Relaxed structures from a DFT study of these cases:
- MoCl5 adsorbed on a full inhibitor layer of aniline (bound by aniline + OH* → C6H6N* + H2O; 2.7 per nm²) on amorphous MoO3 with 4.1 OH per nm² (a model of molybdenum's native oxide)
- the reaction MoCl5 → MoCl4* + Cl* at a full inhibitor layer of aniline (bound by aniline + OH* → C6H6N* + H2O; 2.7 per nm²) on amorphous MoO3 with 4.1 OH per nm² (a model of molybdenum's native oxide)
- the reaction O-H* + MoCl5 → O-MoCl4* + HCl at a full inhibitor layer of aniline (bound by aniline + OH* → C6H6N* + H2O; 2.7 per nm²) on amorphous MoO3 with 4.1 OH per nm² (a model of molybdenum's native oxide)
- the reaction [C6H6N]* + MoCl5 → Cl* + [C6H6N]MoCl4 at a full inhibitor layer of aniline (bound by aniline + OH* → C6H6N* + H2O; 2.7 per nm²) on amorphous MoO3 with 4.1 OH per nm² (a model of molybdenum's native oxide)
- MoCl5 adsorbed on a full inhibitor layer of aniline (bound by aniline + OH* → C6H6N* + H2O; 2.7 per nm²), less one molecule per cell, on amorphous MoO3 with 4.1 OH per nm² (a model of molybdenum's native oxide)
- the reaction [C6H6N]* + MoCl5 → Cl* + [C6H6N]MoCl4 at a full inhibitor layer of aniline (bound by aniline + OH* → C6H6N* + H2O; 2.7 per nm²), less one molecule per cell, on amorphous MoO3 with 4.1 OH per nm² (a model of molybdenum's native oxide)
- the reaction O-H* + MoCl5 → O-MoCl4* + HCl at a full inhibitor layer of aniline (bound by aniline + OH* → C6H6N* + H2O; 2.7 per nm²), less one molecule per cell, on amorphous MoO3 with 4.1 OH per nm² (a model of molybdenum's native oxide)
- the reaction MoCl5 → MoCl4* + Cl* at a full inhibitor layer of aniline (bound by aniline + OH* → C6H6N* + H2O; 2.7 per nm²), less one molecule per cell, on amorphous MoO3 with 4.1 OH per nm² (a model of molybdenum's native oxide)

They can include metastable forms and reference structures, such as a clean host or a free molecule. Learned potentials proposed many of the starting structures, and made any amorphous part.

A slab (C18H21Mo24N3O72), relaxed in r2SCAN+rVV10 with the first 43 atoms held:
138
Lattice="13 0 0 -6.5 11.2583 0 0 0 30" pbc="T T F"
O -2.151 4.494 6
O -0.95 9.185 7.229
O 8.567 1.091 7.396
Mo -2.117 4.834 7.626
O -1.539 6.527 7.747
O 6.435 5.624 7.984
O 9.152 5.327 8.115
O -0.499 4.087 8.322
O 10.257 3.019 8.43
O 5.813 8.746 8.506
O 2.169 2.164 8.592
O 3.189 4.625 8.637
Mo -1.074 8.255 8.609
O 0.763 7.199 8.722
Mo 8.963 1.84 8.828
O 2.924 8.847 8.979
O 7.749 3.328 9.081
Mo 7.602 5.463 9.164
O -2.623 8.65 9.317
O 4.824 2.537 9.488
Mo 2.947 3.269 9.6
O 0.022 9.267 9.84
O 9.829 0.616 9.915
O -0.38 1.605 9.937
O 7.693 7.056 9.885
Mo 1.635 8.255 9.87
Mo -0.291 3.282 9.985
O -5.095 9.765 10.029
O 7.378 1.193 10.089
Mo 6.277 8.704 10.109
O -2.503 11.09 10.23
Mo 6.331 2.698 10.397
O 1.331 3.843 10.587
O 6.424 4.612 10.554
O -1.199 6.78 10.633
O 5.244 7.024 10.683
O 5.21 9.742 10.908
Mo -3.538 9.984 10.949
O 9.081 5.018 10.977
O -1.529 3.874 11.064
O 2.178 7.141 11.236
O 3.85 4.557 11.278
O 2.118 9.838 11.312
O 2.95 2.033 11.406
Mo 9.041 0.248 11.623
O 9.101 2.438 11.675
Mo 4.898 5.768 11.898
O -2.703 8.585 11.999
O 6.015 2.503 12.069
Mo 9.664 4.033 12.278
Mo -1.522 7.207 12.258
O -4.11 10.876 12.345
O 7.15 8.305 12.418
O 10.329 0.189 12.688
O 7.552 0.54 12.842
O 0.125 7.728 12.788
O -2.143 5.701 12.932
Mo 2.672 1.702 13.096
O 0.74 1.787 13.097
O 6.114 5.154 13.099
O 3.895 6.663 13.091
Mo 1.931 7.029 13.232
O 4.555 0.858 13.345
O 11.051 3.025 13.551
O 8.558 4.346 13.585
O 3.136 3.156 13.798
O 1.436 5.53 13.823
Mo 6.211 1.193 13.872
Mo 7.171 8.383 14.151
Mo -0.64 2.097 14.308
O -1.923 7.83 14.504
O 2.142 8.101 14.533
O 6.496 2.814 14.652
O -4.364 9.105 14.792
O 5.783 9.294 14.759
O 2.477 0.767 14.9
Mo 6.753 4.715 14.925
O 7.258 6.702 14.855
O 11.744 0.646 15.147
O 6.324 0.133 15.209
O 0.059 3.041 15.508
O 5.32 4.983 15.742
H -1.359 10.686 15.724
H 8.607 6.649 15.887
O -2.236 10.236 15.967
Mo -2.459 8.297 16.065
O 7.965 4.589 16.217
H 1.833 5.006 16.34
H 3.091 8.934 16.266
H 9.367 1.303 16.376
O -3.612 6.7 16.497
N 3.312 9.912 16.463
Mo 5.22 10.327 16.543
Mo -4.049 11.147 16.452
H -0.597 4.867 16.574
O -5.779 10.972 16.683
C 8.636 0.729 16.929
C 2.202 10.586 16.934
O 10.359 3.475 17.036
O -1.166 7.961 17.07
C 1.366 5.38 17.243
C -0.009 5.288 17.377
O 5.7 8.971 17.433
O -3.846 9.261 17.384
H 11.4 1.405 17.498
H 1.206 8.763 17.514
C 1.171 9.846 17.54
O 2.978 0.975 17.619
C 7.614 1.372 17.612
H 7.569 2.453 17.618
Mo 9.541 4.867 17.595
H -4.703 8.853 17.566
N 11.327 0.454 17.862
H 3.207 6.035 18.14
C 0.161 10.502 18.219
C 6.635 0.638 18.273
C 2.132 5.959 18.251
C -0.639 5.75 18.537
N -2.014 5.637 18.685
H -0.609 9.923 18.714
H 5.836 1.147 18.798
O 8.492 4.555 18.881
C 11.01 0.442 19.206
H 4.232 9.567 19.33
H 11.191 2.579 19.385
C 1.507 6.439 19.402
H -2.336 6.085 19.538
C 0.134 6.339 19.55
C 10.963 1.658 19.909
C 4.212 10.503 19.874
H 2.096 6.895 20.189
H -0.349 6.717 20.445
C 3.876 10.533 21.215
C 10.626 1.669 21.25
H 3.64 9.606 21.724
H 10.589 2.612 21.783
C 10.331 0.48 21.91
H 10.062 0.493 22.959

A slab (C18H21Mo24N3O72), relaxed in r2SCAN+rVV10 with the first 43 atoms held:
138
Lattice="13 0 0 -6.5 11.2583 0 0 0 30" pbc="T T F"
O -2.151 4.494 6
O -0.95 9.185 7.229
O 8.567 1.091 7.396
Mo -2.117 4.834 7.626
O -1.539 6.527 7.747
O 6.435 5.624 7.984
O 9.152 5.327 8.115
O -0.499 4.087 8.322
O 10.257 3.019 8.43
O 5.813 8.746 8.506
O 2.169 2.164 8.592
O 3.189 4.625 8.637
Mo -1.074 8.255 8.609
O 0.763 7.199 8.722
Mo 8.963 1.84 8.828
O 2.924 8.847 8.979
O 7.749 3.328 9.081
Mo 7.602 5.463 9.164
O -2.623 8.65 9.317
O 4.824 2.537 9.488
Mo 2.947 3.269 9.6
O 0.022 9.267 9.84
O 9.829 0.616 9.915
O -0.38 1.605 9.937
O 7.693 7.056 9.885
Mo 1.635 8.255 9.87
Mo -0.291 3.282 9.985
O -5.095 9.765 10.029
O 7.378 1.193 10.089
Mo 6.277 8.704 10.109
O -2.503 11.09 10.23
Mo 6.331 2.698 10.397
O 1.331 3.843 10.587
O 6.424 4.612 10.554
O -1.199 6.78 10.633
O 5.244 7.024 10.683
O 5.21 9.742 10.908
Mo -3.538 9.984 10.949
O 9.081 5.018 10.977
O -1.529 3.874 11.064
O 2.178 7.141 11.236
O 3.85 4.557 11.278
O 2.118 9.838 11.312
O 2.985 2.054 11.432
Mo 9.048 0.245 11.626
O 9.089 2.437 11.689
Mo 4.893 5.774 11.901
O -2.722 8.576 11.978
O 5.992 2.465 12.062
Mo 9.664 4.034 12.282
Mo -1.516 7.211 12.255
O -4.117 10.885 12.344
O 7.011 8.315 12.526
O 10.324 0.177 12.7
O 7.551 0.522 12.844
O 0.126 7.765 12.761
O -2.117 5.69 12.926
Mo 2.724 1.671 13.106
O 0.821 1.909 13.129
O 6.115 5.138 13.096
O 3.917 6.696 13.087
Mo 1.984 7.232 13.248
O 4.556 0.765 13.375
O 11.089 3.028 13.485
O 8.582 4.36 13.61
Mo 6.218 1.149 13.884
O 3.261 3.063 13.881
O 1.524 5.883 14.154
Mo -0.564 2.244 14.324
Mo 7.085 8.368 14.258
O 2.269 8.535 14.285
O -1.918 7.805 14.41
O 6.494 2.777 14.634
O -4.397 9.059 14.825
O 2.415 0.654 14.95
Mo 6.689 4.694 14.929
O 7.187 6.671 14.929
O 5.738 9.269 14.971
O 11.992 0.739 15.116
O 6.354 0.094 15.229
O 0.071 3.285 15.508
O 5.235 4.908 15.717
H -1.327 10.582 15.716
H 8.642 6.543 15.9
Mo -2.364 8.128 16.032
O -2.182 10.097 15.966
O 10.065 2.963 16.215
O 7.871 4.535 16.25
H 9.899 0.913 16.259
O -3.484 6.495 16.363
Mo -4.027 10.915 16.407
H -0.718 4.539 16.612
N 3.392 11.201 16.591
Mo 5.23 10.531 16.684
O -5.748 10.556 16.718
O -1.012 7.725 16.917
Mo 9.818 4.441 17.05
H 8.104 1.741 17.181
C 2.185 10.926 17.213
N -1.319 4.873 17.374
H 1.287 5.087 17.357
H 2.469 8.795 17.363
O -3.691 9.025 17.394
C 7.832 0.746 17.515
O 2.905 0.728 17.63
H -4.503 8.569 17.641
O 4.802 9.173 17.576
C 1.84 9.634 17.629
H 0.043 1.034 17.974
N 12.121 0.622 18.078
C 6.687 0.543 18.263
C 0.831 5.451 18.273
C -0.568 5.425 18.399
C 0.7 9.449 18.393
H 6.043 1.382 18.497
O 9.288 4.195 18.63
H 0.45 8.455 18.734
C -0.129 10.523 18.713
C 11.477 1.091 19.207
H 2.691 5.938 19.204
C 1.612 5.928 19.311
H -1.026 10.36 19.3
H 3.544 10.748 19.319
H -0.182 2.766 19.431
C -1.164 5.924 19.564
H -2.243 5.919 19.659
C 10.382 0.415 19.761
C -1.044 2.251 19.842
C 1.019 6.402 20.479
C -0.368 6.403 20.593
C 9.756 0.917 20.89
C 11.325 2.736 20.973
H 8.904 0.387 21.3
H 1.632 6.785 21.284
H -1.299 3.637 21.442
C 10.215 2.081 21.497
H -0.837 6.786 21.492
H 9.717 2.47 22.377

A slab (C18Cl4H20Mo25N3O72, net moment 1 μB), relaxed in r2SCAN+rVV10 with the first 43 atoms held:
142
Lattice="13 0 0 -6.5 11.2583 0 0 0 30" pbc="T T F"
O -2.151 4.494 6
O -0.95 9.185 7.229
O 8.567 1.091 7.396
Mo -2.117 4.834 7.626
O -1.539 6.527 7.747
O 6.435 5.624 7.984
O 9.152 5.327 8.115
O -0.499 4.087 8.322
O 10.257 3.019 8.43
O 5.813 8.746 8.506
O 2.169 2.164 8.592
O 3.189 4.625 8.637
Mo -1.074 8.255 8.609
O 0.763 7.199 8.722
Mo 8.963 1.84 8.828
O 2.924 8.847 8.979
O 7.749 3.328 9.081
Mo 7.602 5.463 9.164
O -2.623 8.65 9.317
O 4.824 2.537 9.488
Mo 2.947 3.269 9.6
O 0.022 9.267 9.84
O 9.829 0.616 9.915
O -0.38 1.605 9.937
O 7.693 7.056 9.885
Mo 1.635 8.255 9.87
Mo -0.291 3.282 9.985
O -5.095 9.765 10.029
O 7.378 1.193 10.089
Mo 6.277 8.704 10.109
O -2.503 11.09 10.23
Mo 6.331 2.698 10.397
O 1.331 3.843 10.587
O 6.424 4.612 10.554
O -1.199 6.78 10.633
O 5.244 7.024 10.683
O 5.21 9.742 10.908
Mo -3.538 9.984 10.949
O 9.081 5.018 10.977
O -1.529 3.874 11.064
O 2.178 7.141 11.236
O 3.85 4.557 11.278
O 2.118 9.838 11.312
O 2.972 2.061 11.467
Mo 9.049 0.245 11.628
O 9.121 2.438 11.696
Mo 4.894 5.773 11.903
O -2.717 8.575 11.973
O 5.997 2.462 12.062
Mo 9.677 4.046 12.278
Mo -1.511 7.211 12.261
O -4.109 10.889 12.348
O 7.085 8.294 12.405
O 10.326 0.175 12.705
O 0.137 7.764 12.746
O 7.572 0.539 12.869
O -2.104 5.674 12.911
Mo 2.759 1.662 13.141
O 6.113 5.126 13.071
O 3.921 6.702 13.093
O 0.839 1.878 13.236
Mo 1.984 7.211 13.244
O 4.575 0.774 13.402
O 11.132 3.037 13.507
O 8.594 4.36 13.607
Mo 6.241 1.182 13.914
O 3.277 3.066 13.906
O 1.515 5.839 14.11
Mo 7.127 8.357 14.135
O 2.255 8.495 14.313
Mo -0.562 2.25 14.383
O -1.903 7.778 14.398
O 6.524 2.814 14.631
O -4.43 9.144 14.677
O 7.198 6.702 14.814
O 5.702 9.246 14.84
Mo 6.751 4.751 14.93
O 2.485 0.64 15.019
O 11.898 0.745 15.164
O 6.384 0.16 15.276
O 0.028 3.272 15.604
O 5.293 4.965 15.718
H -1.362 10.511 15.728
H 9.696 0.382 15.818
O -2.174 10.006 15.993
Mo -2.26 7.952 16.073
O 10.124 3.121 16.257
O 7.907 4.597 16.25
N 3.36 10.764 16.317
O -3.201 6.385 16.431
Mo 5.28 10.325 16.445
Mo -3.996 10.818 16.413
O -5.771 10.53 16.699
O -0.813 7.683 16.873
H -0.667 4.253 17.076
Mo 9.83 4.568 17.118
H 2.751 8.345 17.228
C 2.319 10.454 17.172
H 8.105 1.234 17.257
O -3.711 8.871 17.273
H 11.261 1.511 17.527
H -4.462 8.317 17.527
C 7.969 0.222 17.626
C 2.141 9.14 17.634
O 5.026 9.146 17.6
O 2.942 0.546 17.698
N -1.315 4.706 17.73
N 11.722 0.666 17.869
H 1.247 4.45 18.204
C 1.154 8.873 18.56
C 0.489 11.196 18.559
O 9.056 4.372 18.688
Cl 6.212 3.456 18.773
C -0.657 5.253 18.814
H 6.342 0.729 18.914
H 0.999 7.857 18.897
C 0.718 5.004 18.973
C 0.331 9.895 19.029
C 12.174 0.785 19.12
H 6.601 10.081 19.203
H 11.323 2.762 19.39
Cl 7.768 6.974 19.455
H -2.392 6.218 19.66
H -0.449 9.671 19.747
C 6.415 10.998 19.745
C -1.341 5.989 19.793
C -1.084 1.983 19.854
Mo 7.511 4.778 20.051
C 1.379 5.442 20.107
H 2.436 5.236 20.225
C -0.666 6.423 20.923
C -6.108 11.173 21.021
C -0.596 2.134 21.128
C 0.689 6.148 21.092
Cl 5.814 5.269 21.539
H -5.54 10.38 21.49
Cl 8.867 3.844 21.597
C 0.151 1.107 21.717
H -0.793 3.051 21.67
H -1.204 6.985 21.678
H 1.21 6.496 21.974
H 0.542 1.232 22.718

A slab (C18Cl5H21Mo25N3O72, net moment 1 μB), relaxed in r2SCAN+rVV10 with the first 43 atoms held:
144
Lattice="13 0 0 -6.5 11.2583 0 0 0 30" pbc="T T F"
O -2.151 4.494 6
O -0.95 9.185 7.229
O 8.567 1.091 7.396
Mo -2.117 4.834 7.626
O -1.539 6.527 7.747
O 6.435 5.624 7.984
O 9.152 5.327 8.115
O -0.499 4.087 8.322
O 10.257 3.019 8.43
O 5.813 8.746 8.506
O 2.169 2.164 8.592
O 3.189 4.625 8.637
Mo -1.074 8.255 8.609
O 0.763 7.199 8.722
Mo 8.963 1.84 8.828
O 2.924 8.847 8.979
O 7.749 3.328 9.081
Mo 7.602 5.463 9.164
O -2.623 8.65 9.317
O 4.824 2.537 9.488
Mo 2.947 3.269 9.6
O 0.022 9.267 9.84
O 9.829 0.616 9.915
O -0.38 1.605 9.937
O 7.693 7.056 9.885
Mo 1.635 8.255 9.87
Mo -0.291 3.282 9.985
O -5.095 9.765 10.029
O 7.378 1.193 10.089
Mo 6.277 8.704 10.109
O -2.503 11.09 10.23
Mo 6.331 2.698 10.397
O 1.331 3.843 10.587
O 6.424 4.612 10.554
O -1.199 6.78 10.633
O 5.244 7.024 10.683
O 5.21 9.742 10.908
Mo -3.538 9.984 10.949
O 9.081 5.018 10.977
O -1.529 3.874 11.064
O 2.178 7.141 11.236
O 3.85 4.557 11.278
O 2.118 9.838 11.312
O 2.978 2.064 11.445
Mo 9.061 0.241 11.626
O 9.114 2.442 11.674
Mo 4.899 5.768 11.911
O -2.717 8.582 11.985
O 5.997 2.451 12.065
Mo 9.675 4.036 12.274
Mo -1.505 7.221 12.255
O -4.129 10.881 12.339
O 7.004 8.258 12.496
O 10.336 0.179 12.709
O 0.141 7.77 12.741
O 7.595 0.556 12.847
O -2.127 5.712 12.938
Mo 2.753 1.668 13.118
O 0.824 1.87 13.148
O 6.084 5.112 13.101
O 3.917 6.704 13.101
Mo 2.004 7.238 13.25
O 4.52 0.785 13.375
O 11.164 3.034 13.407
O 8.597 4.316 13.625
Mo 6.218 1.138 13.87
O 3.22 3.081 13.9
O 1.512 5.904 14.165
Mo 7.08 8.301 14.22
Mo -0.531 2.28 14.318
O 2.264 8.557 14.278
O -1.842 7.868 14.43
O 6.528 2.691 14.694
O -4.462 9.113 14.705
O 7.325 6.631 14.889
O 5.646 9.155 14.944
O 2.392 0.647 15.007
Mo 6.74 4.683 14.951
O 11.953 0.78 15.126
O -0.2 11.226 15.127
O 0.106 3.337 15.488
H 9.769 0.541 15.551
H -1.404 10.562 15.639
O 5.32 4.923 15.768
H 8.751 6.486 15.809
O 10.369 3.379 15.872
O -2.229 10.087 16.001
Mo -2.307 8.112 16.061
O -3.351 6.414 16.224
N 3.315 10.998 16.181
O 7.99 4.436 16.407
Mo 5.168 10.401 16.444
Mo -4.106 10.851 16.421
H 8.126 1.687 16.577
O -5.859 10.496 16.687
H -0.755 4.492 16.792
Mo 9.778 4.431 17.031
O -0.956 7.751 16.973
C 2.175 10.897 16.959
C 7.874 0.782 17.118
H 1.199 5.338 17.151
O -3.771 8.92 17.282
H 2.399 8.809 17.448
H 11.443 1.64 17.509
H -4.578 8.414 17.536
N -1.332 4.859 17.559
C 1.824 9.709 17.618
O 2.804 0.599 17.7
O 4.701 9.359 17.655
N 11.839 0.759 17.83
C 6.782 0.765 17.966
Cl 6.688 7.33 18.013
H 6.189 1.662 18.096
C 0.862 5.623 18.143
C 0.719 9.696 18.447
C -0.501 5.464 18.476
C -0.048 10.849 18.632
Cl 9.457 2.918 18.745
O 9.132 5.776 18.777
H 2.798 6.239 18.806
C -0.405 0.914 18.92
H -0.709 3.048 18.936
H 0.439 8.775 18.941
C 1.752 6.133 19.069
H 6.555 10.063 19.232
H -0.916 10.822 19.281
C -0.198 2.233 19.425
Cl 5.992 4.552 19.438
C -6.272 11.076 19.575
Mo 7.734 6.005 19.725
C -0.944 5.832 19.758
H -1.977 5.679 20.035
C 1.304 6.502 20.338
C 0.645 2.456 20.483
C 1.061 0.065 20.639
C -0.04 6.347 20.673
H 0.81 3.466 20.835
Cl 7.769 7.897 21.015
C 1.289 1.372 21.091
H 2.001 6.906 21.062
H -4.945 10.496 21.128
Cl 8.375 4.814 21.606
H -0.387 6.619 21.662
H 1.964 1.542 21.921

A slab (C12ClH15Mo24N2O72), relaxed in r2SCAN+rVV10 with the first 43 atoms held:
126
Lattice="13 0 0 -6.5 11.2583 0 0 0 30" pbc="T T F"
O -2.151 4.494 6
O -0.95 9.185 7.229
O 8.567 1.091 7.396
Mo -2.117 4.834 7.626
O -1.539 6.527 7.747
O 6.435 5.624 7.984
O 9.152 5.327 8.115
O -0.499 4.087 8.322
O 10.257 3.019 8.43
O 5.813 8.746 8.506
O 2.169 2.164 8.592
O 3.189 4.625 8.637
Mo -1.074 8.255 8.609
O 0.763 7.199 8.722
Mo 8.963 1.84 8.828
O 2.924 8.847 8.979
O 7.749 3.328 9.081
Mo 7.602 5.463 9.164
O -2.623 8.65 9.317
O 4.824 2.537 9.488
Mo 2.947 3.269 9.6
O 0.022 9.267 9.84
O 9.829 0.616 9.915
O -0.38 1.605 9.937
O 7.693 7.056 9.885
Mo 1.635 8.255 9.87
Mo -0.291 3.282 9.985
O -5.095 9.765 10.029
O 7.378 1.193 10.089
Mo 6.277 8.704 10.109
O -2.503 11.09 10.23
Mo 6.331 2.698 10.397
O 1.331 3.843 10.587
O 6.424 4.612 10.554
O -1.199 6.78 10.633
O 5.244 7.024 10.683
O 5.21 9.742 10.908
Mo -3.538 9.984 10.949
O 9.081 5.018 10.977
O -1.529 3.874 11.064
O 2.178 7.141 11.236
O 3.85 4.557 11.278
O 2.118 9.838 11.312
O 2.983 2.054 11.431
Mo 9.043 0.247 11.624
O 9.092 2.435 11.681
Mo 4.892 5.774 11.891
O -2.709 8.587 11.993
O 5.999 2.479 12.066
Mo 9.671 4.03 12.279
Mo -1.515 7.215 12.257
O -4.116 10.895 12.336
O 7.109 8.282 12.424
O 10.315 0.178 12.704
O 0.131 7.765 12.767
O 7.55 0.527 12.852
O -2.131 5.703 12.921
Mo 2.712 1.692 13.113
O 0.827 1.951 13.141
O 6.13 5.129 13.09
O 3.927 6.685 13.08
Mo 1.969 7.197 13.244
O 4.575 0.768 13.368
O 11.065 3.05 13.519
O 8.583 4.348 13.606
Mo 6.217 1.167 13.888
O 3.299 3.079 13.862
O 1.529 5.804 14.085
Mo 7.155 8.355 14.16
Mo -0.583 2.233 14.344
O 2.264 8.453 14.337
O -1.885 7.785 14.462
O 6.502 2.815 14.635
O -4.371 9.085 14.762
O 5.775 9.243 14.803
O 2.431 0.676 14.923
Mo 6.704 4.72 14.88
O 7.258 6.665 14.865
O 11.939 0.701 15.075
O 6.362 0.143 15.252
O 0.009 3.217 15.571
O 5.271 4.971 15.687
H -1.347 10.593 15.744
H 9.742 0.481 15.771
H 8.707 6.538 15.9
O -2.199 10.109 15.965
Mo -2.348 8.137 16.075
O 7.916 4.562 16.242
N 3.34 10.878 16.308
O -3.46 6.498 16.427
Mo -4.054 10.942 16.396
O 10.078 2.9 16.455
Mo 5.209 10.388 16.552
O -5.786 10.629 16.668
O -1.001 7.801 16.993
H 8.138 1.468 17.062
Mo 9.63 4.373 17.178
C 2.258 10.667 17.157
H 2.628 8.567 17.427
O -3.747 9.046 17.355
O 5.121 8.957 17.434
C 7.942 0.497 17.503
O 2.925 0.732 17.612
H -4.559 8.585 17.591
C 2.013 9.409 17.717
Cl -1.299 5.084 17.822
H 11.186 1.283 17.868
N 11.725 0.437 18.033
C 6.907 0.33 18.408
C 0.971 9.254 18.612
H 6.284 1.176 18.672
O 8.999 3.982 18.681
H 0.771 8.275 19.029
C 0.165 10.337 18.961
C 12.642 0.59 19.057
H -0.614 2.724 19.156
H 6.591 9.75 19.23
C -0.099 1.867 19.577
C -6.183 10.742 19.598
H -0.655 10.202 19.656
C 0.829 2.034 20.588
C -5.262 10.923 20.616
H 1.032 3.029 20.966
H -4.749 10.062 21.028
C 1.508 0.937 21.11
H 2.24 1.072 21.896
